Relaxed structures from a DFT study of interstitial H next to interstitial H in HfSiO4 (I41/amd)

They can include metastable forms, forms that only their symmetry keeps from distorting, and reference structures, such as a clean host or a free molecule. Many lattices were held, and may come from another functional. Learned potentials proposed many of the starting structures, and made any amorphous part.

A supercell with the defect (2 H, 16 Hf, 64 O and 16 Si atoms), relaxed in r2SCAN:
98
Lattice="-6.5812 -6.5812 -5.9708 -6.5812 6.5812 5.9708 -6.5812 6.5812 -5.9708" pbc="T T T"
O -13.178 0.43 -10.795
Si -13.185 1.624 -9.702
O -14.378 1.63 -8.61
O -11.946 1.561 -8.64
Hf -9.825 1.61 -8.217
O -9.88 -2.872 -7.792
O -9.867 -0.445 -7.794
O -16.465 3.716 -7.799
O -9.923 3.713 -7.819
O -13.112 3.748 -7.196
Si -9.885 -1.658 -6.717
Hf -13.149 1.657 -6.726
Si -16.463 4.926 -6.717
Si -9.882 4.924 -6.722
O -11.08 1.64 -6.315
O -8.66 1.66 -6.311
O -11.1 -1.653 -5.642
O -8.672 -1.639 -5.641
O -17.674 4.924 -5.636
O -15.245 4.906 -5.642
O -11.093 4.946 -5.642
O -8.665 4.905 -5.649
Hf -6.617 -1.598 -5.218
Si -9.874 1.645 -5.229
Hf -13.169 4.949 -5.222
Hf -6.587 4.941 -5.231
O -6.667 -3.719 -4.794
O -13.145 0.444 -4.807
O -6.627 0.477 -4.85
O -13.146 2.869 -4.824
O -6.561 2.883 -4.812
O -13.148 7.017 -4.788
O -9.876 0.43 -4.15
O -9.878 2.859 -4.15
O -16.437 6.98 -4.15
H -4.767 -3.282 -4.082
O -9.856 7.007 -4.145
Hf -9.895 -1.651 -3.733
Si -13.148 1.66 -3.732
Si -6.574 1.664 -3.741
Hf -16.459 4.914 -3.73
Hf -9.877 4.932 -3.732
Si -13.144 8.234 -3.723
H -4.928 -3.122 -3.388
O -7.829 -1.629 -3.313
O -5.431 -1.273 -3.3
O -14.378 4.933 -3.313
O -11.95 4.931 -3.313
O -5.371 4.944 -3.311
O -7.802 4.953 -3.319
O -14.364 1.664 -2.657
O -7.792 1.66 -2.675
O -5.364 1.654 -2.656
O -11.925 8.248 -2.651
O -11.939 1.662 -2.639
O -14.331 8.181 -2.613
Si -6.615 -1.553 -2.235
Hf -9.86 1.64 -2.242
Hf -3.28 1.629 -2.241
Si -13.163 4.935 -2.235
Si -6.589 4.949 -2.238
Hf -9.867 8.222 -2.232
O -9.902 -0.437 -1.822
O -3.265 -0.442 -1.822
O -9.862 3.715 -1.822
O -9.903 6.144 -1.815
O -6.599 3.733 -1.161
O -13.149 6.148 -1.152
O -6.591 6.156 -1.151
O -13.175 10.315 -1.17
O -6.661 -0.404 -1.102
O -13.168 3.729 -1.149
Hf -13.152 1.66 -0.737
Hf -6.564 1.663 -0.746
Si -9.885 4.926 -0.741
Hf -13.15 8.24 -0.746
O -8.631 1.566 -0.391
O -4.494 1.628 -0.331
O -2.071 1.636 -0.342
O -11.06 1.698 -0.267
O -11.075 8.215 -0.323
O -8.645 8.233 -0.329
O -8.669 4.961 0.33
O -11.095 4.887 0.355
Si -9.78 1.612 0.743
Si -3.278 1.638 0.745
Hf -6.598 4.947 0.749
Si -9.856 8.213 0.75
O -6.573 2.863 1.164
O -9.498 2.795 1.807
O -3.283 2.856 1.818
O -9.845 6.998 1.826
O -9.87 9.426 1.829
Hf -9.89 4.919 2.239
O -5.383 4.939 2.649
O -7.81 4.963 2.652
Si -6.595 4.952 3.728
O -6.575 6.164 4.808

A supercell with the defect (2 H, 16 Hf, 64 O and 16 Si atoms), relaxed in HSE06:
98
Lattice="-6.5812 -6.5812 -5.9708 -6.5812 6.5812 5.9708 -6.5812 6.5812 -5.9708" pbc="T T T"
O -13.177 0.432 -10.796
Si -13.183 1.625 -9.702
O -14.376 1.632 -8.609
O -11.949 1.568 -8.636
Hf -9.824 1.611 -8.217
O -9.879 -2.869 -7.795
O -9.868 -0.446 -7.795
O -16.465 3.718 -7.8
O -9.921 3.717 -7.822
O -13.118 3.753 -7.19
Si -9.884 -1.657 -6.717
Hf -13.15 1.657 -6.726
Si -16.463 4.926 -6.717
Si -9.883 4.925 -6.723
O -11.078 1.643 -6.316
O -8.664 1.659 -6.314
O -11.096 -1.652 -5.64
O -8.673 -1.641 -5.639
O -17.671 4.924 -5.634
O -15.248 4.908 -5.64
O -11.091 4.945 -5.64
O -8.668 4.907 -5.648
Hf -6.616 -1.597 -5.218
Si -9.874 1.646 -5.229
Hf -13.169 4.948 -5.221
Hf -6.586 4.941 -5.231
O -6.624 0.479 -4.852
O -6.659 -3.722 -4.798
O -13.146 0.445 -4.81
O -13.149 2.865 -4.825
O -6.563 2.88 -4.814
O -13.149 7.019 -4.79
H -4.764 -3.279 -4.082
O -9.876 0.434 -4.149
O -9.877 2.857 -4.148
O -16.438 6.981 -4.148
O -9.857 7.01 -4.143
Hf -9.895 -1.65 -3.733
Si -13.149 1.659 -3.732
Si -6.575 1.664 -3.741
Hf -16.459 4.914 -3.73
Hf -9.876 4.932 -3.732
Si -13.144 8.233 -3.723
H -4.925 -3.119 -3.384
O -7.828 -1.629 -3.315
O -5.437 -1.281 -3.302
O -14.375 4.933 -3.315
O -11.952 4.932 -3.315
O -5.374 4.943 -3.313
O -7.799 4.952 -3.32
O -14.363 1.661 -2.654
O -7.789 1.659 -2.674
O -5.367 1.654 -2.655
O -11.943 1.659 -2.639
O -14.33 8.183 -2.612
O -11.928 8.245 -2.649
Si -6.618 -1.554 -2.234
Hf -9.86 1.639 -2.242
Hf -3.28 1.63 -2.241
Si -13.162 4.935 -2.234
Si -6.588 4.949 -2.238
Hf -9.867 8.222 -2.233
O -9.9 -0.44 -1.824
O -3.269 -0.443 -1.825
O -9.863 3.717 -1.823
O -9.9 6.141 -1.816
O -6.597 3.735 -1.159
O -13.173 10.317 -1.168
O -6.658 -0.405 -1.1
O -13.166 3.73 -1.148
O -13.15 6.145 -1.15
O -6.59 6.154 -1.15
Hf -13.152 1.659 -0.737
Hf -6.564 1.663 -0.746
Si -9.884 4.926 -0.741
Hf -13.15 8.239 -0.746
O -8.632 1.569 -0.393
O -4.492 1.631 -0.333
O -2.074 1.638 -0.343
O -11.056 1.691 -0.274
O -11.073 8.217 -0.325
O -8.649 8.233 -0.332
O -8.67 4.958 0.332
O -11.091 4.887 0.358
Si -9.781 1.61 0.742
Si -3.279 1.639 0.745
Hf -6.597 4.947 0.748
Si -9.857 8.215 0.749
O -6.573 2.86 1.162
O -9.507 2.79 1.809
O -3.285 2.854 1.821
O -9.848 7.002 1.827
O -9.869 9.424 1.831
Hf -9.888 4.92 2.239
O -5.385 4.939 2.647
O -7.806 4.962 2.651
Si -6.594 4.952 3.729
O -6.576 6.16 4.81

A supercell with the defect (2 H, 16 Hf, 64 O and 16 Si atoms), relaxed in PBEsol:
98
Lattice="-6.5812 -6.5812 -5.9708 -6.5812 6.5812 5.9708 -6.5812 6.5812 -5.9708" pbc="T T T"
O -13.174 0.432 -10.803
Si -13.179 1.629 -9.703
O -14.377 1.635 -8.602
O -11.938 1.572 -8.631
Hf -9.824 1.609 -8.216
O -9.881 -2.877 -7.802
O -9.869 -0.445 -7.803
O -16.466 3.714 -7.808
O -9.926 3.707 -7.827
O -13.109 3.747 -7.185
Si -9.888 -1.661 -6.717
Hf -13.149 1.659 -6.726
Si -16.464 4.926 -6.717
Si -9.884 4.922 -6.722
O -11.081 1.639 -6.324
O -8.657 1.659 -6.32
O -11.104 -1.654 -5.632
O -8.672 -1.642 -5.631
O -17.676 4.923 -5.626
O -15.243 4.905 -5.633
O -11.096 4.945 -5.631
O -8.663 4.904 -5.64
Hf -6.619 -1.597 -5.218
Si -9.873 1.644 -5.229
Hf -13.169 4.949 -5.222
Hf -6.587 4.943 -5.231
O -6.63 0.475 -4.859
O -6.655 -3.71 -4.803
O -13.145 0.442 -4.817
O -13.147 2.871 -4.834
O -6.559 2.885 -4.821
O -13.148 7.015 -4.799
H -4.757 -3.272 -4.093
O -9.875 0.427 -4.14
O -9.877 2.86 -4.141
O -16.443 6.976 -4.141
O -9.854 7.004 -4.135
Hf -9.897 -1.651 -3.733
Si -13.148 1.66 -3.732
Si -6.573 1.664 -3.74
Hf -16.46 4.911 -3.731
Hf -9.877 4.931 -3.732
Si -13.144 8.235 -3.724
H -4.918 -3.111 -3.37
O -7.833 -1.634 -3.322
O -5.433 -1.259 -3.311
O -14.381 4.934 -3.324
O -11.948 4.932 -3.322
O -5.37 4.944 -3.321
O -7.804 4.955 -3.329
O -7.793 1.66 -2.665
O -14.367 1.663 -2.647
O -11.937 1.661 -2.63
O -5.361 1.654 -2.646
O -14.334 8.178 -2.605
O -11.924 8.249 -2.643
Si -6.616 -1.553 -2.236
Hf -9.86 1.639 -2.242
Hf -3.28 1.626 -2.242
Si -13.165 4.936 -2.235
Si -6.59 4.951 -2.238
Hf -9.866 8.222 -2.233
O -9.904 -0.435 -1.831
O -3.269 -0.442 -1.832
O -9.863 3.713 -1.833
O -9.904 6.146 -1.823
O -6.601 3.732 -1.152
O -13.176 10.313 -1.16
O -6.663 -0.402 -1.092
O -13.17 3.727 -1.14
O -13.15 6.151 -1.143
O -6.591 6.161 -1.143
Hf -13.15 1.66 -0.738
Hf -6.563 1.664 -0.747
Si -9.887 4.925 -0.742
Hf -13.149 8.241 -0.747
O -8.629 1.565 -0.401
O -2.066 1.637 -0.35
O -4.495 1.627 -0.341
O -11.061 1.699 -0.279
O -11.077 8.214 -0.333
O -8.642 8.233 -0.34
O -8.67 4.959 0.34
O -11.101 4.882 0.363
Si -9.781 1.611 0.743
Si -3.277 1.638 0.745
Hf -6.601 4.948 0.749
Si -9.856 8.21 0.75
O -6.573 2.866 1.153
O -9.487 2.794 1.818
O -3.284 2.858 1.828
O -9.847 6.993 1.835
O -9.87 9.425 1.838
Hf -9.898 4.91 2.239
O -5.383 4.938 2.64
O -7.816 4.963 2.643
Si -6.599 4.953 3.728
O -6.576 6.166 4.818

A supercell with the defect (2 H, 16 Hf, 64 O and 16 Si atoms), relaxed in RPBE:
98
Lattice="-6.5812 -6.5812 -5.9708 -6.5812 6.5812 5.9708 -6.5812 6.5812 -5.9708" pbc="T T T"
O -13.178 0.426 -10.796
Si -13.183 1.625 -9.703
O -14.382 1.631 -8.609
O -11.937 1.554 -8.642
Hf -9.826 1.611 -8.216
O -9.881 -2.879 -7.792
O -9.867 -0.44 -7.793
O -16.464 3.71 -7.799
O -9.931 3.706 -7.819
O -13.1 3.74 -7.2
Si -9.887 -1.66 -6.717
Hf -13.148 1.658 -6.726
Si -16.463 4.926 -6.717
Si -9.883 4.922 -6.722
O -11.084 1.639 -6.315
O -8.654 1.664 -6.311
O -8.659 4.899 -5.651
O -11.107 -1.654 -5.642
O -8.667 -1.641 -5.641
O -17.679 4.925 -5.636
O -15.239 4.901 -5.643
O -11.099 4.95 -5.642
Hf -6.616 -1.599 -5.218
Si -9.873 1.645 -5.229
Hf -13.169 4.949 -5.222
Hf -6.587 4.942 -5.231
O -6.634 0.471 -4.85
O -6.674 -3.71 -4.793
O -13.142 0.439 -4.806
O -13.146 2.875 -4.825
O -6.557 2.889 -4.811
O -13.146 7.011 -4.788
O -9.874 0.424 -4.151
O -9.88 2.864 -4.151
O -16.443 6.977 -4.152
H -4.77 -3.287 -4.081
O -9.853 7.001 -4.145
Hf -9.895 -1.651 -3.733
Si -13.147 1.661 -3.732
Si -6.574 1.664 -3.74
Hf -16.46 4.914 -3.73
Hf -9.877 4.931 -3.732
Si -13.144 8.234 -3.723
H -4.934 -3.124 -3.383
O -7.831 -1.635 -3.312
O -5.421 -1.254 -3.3
O -14.384 4.935 -3.313
O -11.944 4.929 -3.312
O -5.366 4.945 -3.31
O -7.808 4.956 -3.319
O -14.37 1.666 -2.658
O -7.798 1.662 -2.676
O -5.358 1.654 -2.656
O -11.92 8.251 -2.653
O -11.934 1.663 -2.639
O -14.337 8.173 -2.614
Si -6.61 -1.555 -2.237
Hf -9.86 1.64 -2.242
Hf -3.279 1.627 -2.242
Si -13.164 4.936 -2.235
Si -6.59 4.951 -2.237
Hf -9.866 8.222 -2.233
O -9.907 -0.431 -1.82
O -3.262 -0.437 -1.821
O -9.858 3.71 -1.822
O -9.909 6.15 -1.813
O -6.602 3.727 -1.162
O -13.145 6.154 -1.152
O -13.176 10.309 -1.171
O -6.668 -0.401 -1.101
O -13.17 3.724 -1.149
O -6.592 6.163 -1.15
Hf -13.15 1.66 -0.738
Hf -6.563 1.664 -0.747
Si -9.886 4.926 -0.741
Hf -13.149 8.24 -0.747
O -8.628 1.56 -0.392
O -4.5 1.626 -0.331
O -2.065 1.636 -0.343
O -11.068 1.709 -0.264
O -11.081 8.214 -0.322
O -8.638 8.235 -0.329
O -8.664 4.966 0.328
O -11.102 4.877 0.355
Si -9.782 1.617 0.744
Si -3.277 1.637 0.744
Hf -6.6 4.948 0.749
Si -9.856 8.213 0.75
O -6.574 2.869 1.163
O -9.481 2.806 1.807
O -3.282 2.861 1.817
O -9.843 6.992 1.824
O -9.871 9.431 1.828
Hf -9.894 4.914 2.239
O -5.377 4.936 2.649
O -7.817 4.967 2.654
Si -6.596 4.953 3.728
O -6.573 6.17 4.807
